Relaxed surfaces of CuGaTeSe (Cc)

Miller indices refer to the conventional cell with roughly a = 8.2 Å, b = 8.2 Å, c = 7.1 Å, beta = 125.5°. A slab's termination, or an adsorbate's site, needn't be the most stable one. Unless it was free, the lattice is the bulk crystal's, which may come from another functional.

A (010) slab (6 Cu, 6 Ga, 6 Se and 6 Te atoms), relaxed in r2SCAN+rVV10:
24
Lattice="7.0273 0 0 2.3246 6.7037 0 0 0 24.7108" pbc="T T F"
Te 3.524 2.517 6.804
Se 8.205 5.867 7.293
Cu 1.545 3.59 7.838
Ga 3.808 0.256 7.874
Cu 4.376 3.202 9.12
Te 6.884 2.508 9.328
Se 4.642 5.693 9.259
Ga 2.381 6.604 9.254
Cu 3.437 0.028 11.13
Se 3.419 2.45 11.223
Te 8.144 5.867 11.439
Ga 8.138 3.238 11.498
Ga 4.624 3.238 13.213
Te 4.631 5.867 13.271
Se 6.932 2.45 13.488
Cu 6.95 0.028 13.581
Te 3.37 2.508 15.383
Se 8.156 5.693 15.452
Ga 5.895 6.604 15.457
Cu 7.889 3.202 15.591
Ga 0.294 0.256 16.837
Cu 5.059 3.59 16.873
Se 4.691 5.867 17.417
Te 7.038 2.517 17.907

A (010) slab (6 Cu, 6 Ga, 6 Se and 6 Te atoms), relaxed in r2SCAN+rVV10:
24
Lattice="7.0273 0 0 2.3246 6.7037 0 0 0 24.6644" pbc="T T F"
Se 7.078 2.393 6.907
Te 4.717 5.9 7.082
Ga 5.201 3.435 7.743
Cu 0.174 0.257 7.832
Cu 7.891 3.3 8.959
Te 3.359 2.566 9.33
Se 8.12 5.744 9.271
Ga 5.835 6.655 9.313
Te 6.932 2.477 11.228
Ga 2.316 6.552 11.244
Se 4.651 5.828 11.31
Cu 4.555 3.422 11.425
Cu 3.393 0.07 13.24
Se 3.488 2.477 13.355
Ga 1.154 3.2 13.421
Te 8.094 5.828 13.436
Te 4.521 5.918 15.334
Se 6.957 2.392 15.394
Ga 4.673 3.303 15.351
Cu 9.053 6.652 15.705
Cu 1.336 3.609 16.832
Ga 4.038 0.084 16.921
Te 3.554 2.548 17.582
Se 8.24 5.744 17.758

A (20-1) slab (6 Cu, 6 Ga, 6 Se and 6 Te atoms), relaxed in r2SCAN+rVV10 with the first 8 atoms held:
24
Lattice="7.0613 0 0 -2.3137 6.6714 0 0 0 24.6963" pbc="T T F"
Ga 4.092 0.753 11.224
Se -0.54 6.642 11.286
Te 4.179 3.362 11.356
Cu -0.484 4.245 11.425
Ga 0.677 0.879 13.271
Se 0.656 3.326 13.333
Te 2.987 6.613 13.404
Cu 2.939 4.057 13.472
Te 1.726 0.196 6.836
Se 4.084 3.422 7.233
Cu 3.831 1.115 7.832
Ga -0.941 4.578 7.766
Cu 0.704 0.576 9.163
Ga 2.952 4.244 9.196
Se 5.353 0.013 9.259
Te 0.571 3.212 9.341
Ga -0.596 4.045 15.325
Se 4.168 3.172 15.378
Te -0.429 6.661 15.403
Cu 4.372 0.714 15.682
Ga 2.757 4.478 16.815
Cu 0.107 0.915 16.876
Te 0.545 3.311 17.563
Se 2.97 6.593 17.742

A (110) slab (6 Cu, 6 Ga, 6 Se and 6 Te atoms), relaxed in r2SCAN+rVV10 with the first 10 atoms held:
24
Lattice="5.7901 0 0 2.8534 6.4591 0 0 0 29.0054" pbc="T T F"
Te 6.495 4.206 11.561
Cu 7.928 6.195 12.287
Se 3.653 1.61 12.787
Cu 4.901 3.554 13.441
Se 3.604 5.485 14.052
Ga 2.186 0.927 14.617
Te 6.452 2.922 15.373
Ga 2.284 4.869 16.013
Te 3.641 0.379 16.718
Cu 5.074 2.368 17.444
Se 6.165 5.455 7.354
Cu 2.056 4.136 8.048
Cu 4.58 0.524 8.578
Se 3.679 2.796 8.915
Ga 5.135 4.759 9.387
Te 0.683 0.261 10.195
Ga 2.274 2.239 10.858
Se 3.637 4.249 17.954
Cu 4.987 6.104 18.65
Se 0.875 1.678 19.103
Ga 2.175 3.672 19.842
Ga 4.812 1.272 20.505
Te 6.37 5.54 20.728
Te 3.688 3.083 21.854

A (11-1) slab (6 Cu, 6 Ga, 6 Se and 6 Te atoms), relaxed in r2SCAN+rVV10 with the first 10 atoms held:
24
Lattice="5.7901 0 0 2.8538 6.4218 0 0 0 29.2245" pbc="T T F"
Te 6.495 6.077 11.72
Cu 4.902 4.179 12.317
Te 6.453 2.251 12.96
Cu 5.075 0.257 13.75
Se 3.604 4.839 14.232
Ga 2.285 2.897 14.906
Se 3.653 0.972 15.553
Ga 5.039 5.517 16.096
Te 6.495 3.504 16.907
Cu 4.901 1.606 17.504
Te 6.892 4.717 7.388
Cu 5.058 6.072 8.186
Cu 5.361 3.384 8.844
Se 0.656 1.071 9.08
Ga 7.97 5.458 9.625
Se 3.616 3.58 10.382
Ga 2.181 1.656 10.909
Te 3.522 6.096 18.158
Cu 2.04 4.161 19
Se 3.531 2.28 19.362
Ga 2.267 0.277 20.156
Ga 5.443 2.774 20.707
Se 6.537 4.862 20.893
Te 0.738 0.981 22.12

A (22-3) slab (12 Cu, 12 Ga, 12 Se and 12 Te atoms), relaxed in r2SCAN+rVV10 with the first 16 atoms held:
48
Lattice="5.7901 0 0 -0.0823 16.2657 0 0 0 24.695" pbc="T T F"
Ga 2.103 14.826 11.226
Se 3.653 0.512 11.31
Ga 2.285 2.543 11.31
Se 3.604 4.598 11.291
Te 3.516 8.637 11.308
Cu 1.965 10.67 11.314
Cu 2.138 6.496 11.421
Te 3.559 12.659 11.353
Ga 5.039 4.647 13.274
Se 0.668 10.685 13.339
Cu 4.901 0.491 13.361
Te 0.705 2.48 13.401
Se 0.716 6.599 13.358
Ga 5.138 8.629 13.358
Te 0.58 14.724 13.356
Cu 4.992 12.582 13.469
Te 3.825 0.48 6.874
Se 3.697 4.626 7.041
Te 3.704 12.695 6.965
Se 3.675 8.651 7.191
Ga 2.671 2.54 7.681
Ga 2.668 6.603 7.846
Cu 2.548 10.634 7.822
Cu 2.519 14.767 7.81
Ga 5.03 12.757 9.142
Cu 4.897 0.353 9.209
Cu 4.835 4.555 9.18
Ga 5.05 8.853 9.196
Te 0.635 2.509 9.268
Se 0.712 10.753 9.281
Se 0.652 14.797 9.262
Te 0.619 6.573 9.363
Se 3.526 0.538 15.338
Te 3.484 4.588 15.393
Te 3.548 8.537 15.447
Se 3.535 12.647 15.357
Ga 2.195 14.643 15.418
Cu 1.772 6.622 15.533
Ga 2.006 10.689 15.452
Cu 2.058 2.444 15.587
Ga 5.454 0.614 16.725
Ga 5.583 4.689 16.888
Cu 5.314 12.636 16.854
Cu 5.573 8.456 16.955
Se 0.709 2.563 17.593
Te 0.707 14.744 17.594
Se 0.852 6.537 17.739
Te 0.787 10.652 17.693

A (221) slab (12 Cu, 12 Ga, 12 Se and 12 Te atoms), relaxed in r2SCAN+rVV10 with the first 16 atoms held:
48
Lattice="5.7901 0 0 -0.0837 16.3834 0 0 0 24.6223" pbc="T T F"
Ga 2.186 1.451 11.196
Te 0.662 3.582 11.285
Ga 2.284 5.632 11.28
Te 0.705 7.723 11.33
Se 0.715 11.776 11.277
Cu 1.964 13.827 11.286
Se 0.667 15.852 11.258
Cu 2.138 9.84 11.393
Ga 5.039 11.704 13.23
Se 3.652 5.645 13.31
Cu 4.901 7.696 13.319
Se 3.604 9.721 13.291
Te 3.515 13.835 13.318
Ga 5.137 15.885 13.313
Te 3.641 1.592 13.363
Cu 5.074 3.709 13.426
Te 0.604 3.679 6.885
Te 0.539 15.87 6.967
Se 0.544 7.63 7.073
Se 0.557 11.748 7.19
Ga 1.81 1.667 7.732
Cu 1.53 9.657 7.684
Cu 1.733 5.738 7.815
Ga 1.71 13.727 7.772
Cu 5.095 3.632 9.098
Ga 5.126 7.531 9.083
Se 3.621 5.566 9.237
Te 3.494 9.624 9.245
Cu 5.079 16.026 9.241
Se 3.669 1.572 9.255
Ga 5.096 11.626 9.278
Te 3.663 13.875 9.377
Se 0.856 3.539 15.237
Ga 2.165 5.672 15.264
Te 0.672 7.77 15.329
Se 0.717 15.823 15.341
Cu 2.121 1.467 15.44
Ga 2.364 9.814 15.437
Te 0.729 11.889 15.396
Cu 2.376 13.91 15.595
Ga 4.8 3.574 16.695
Ga 4.548 15.627 16.737
Cu 4.567 7.848 16.934
Cu 4.475 11.831 16.89
Te 3.53 5.634 17.522
Se 3.465 9.807 17.511
Te 3.593 1.479 17.579
Se 3.51 13.811 17.687
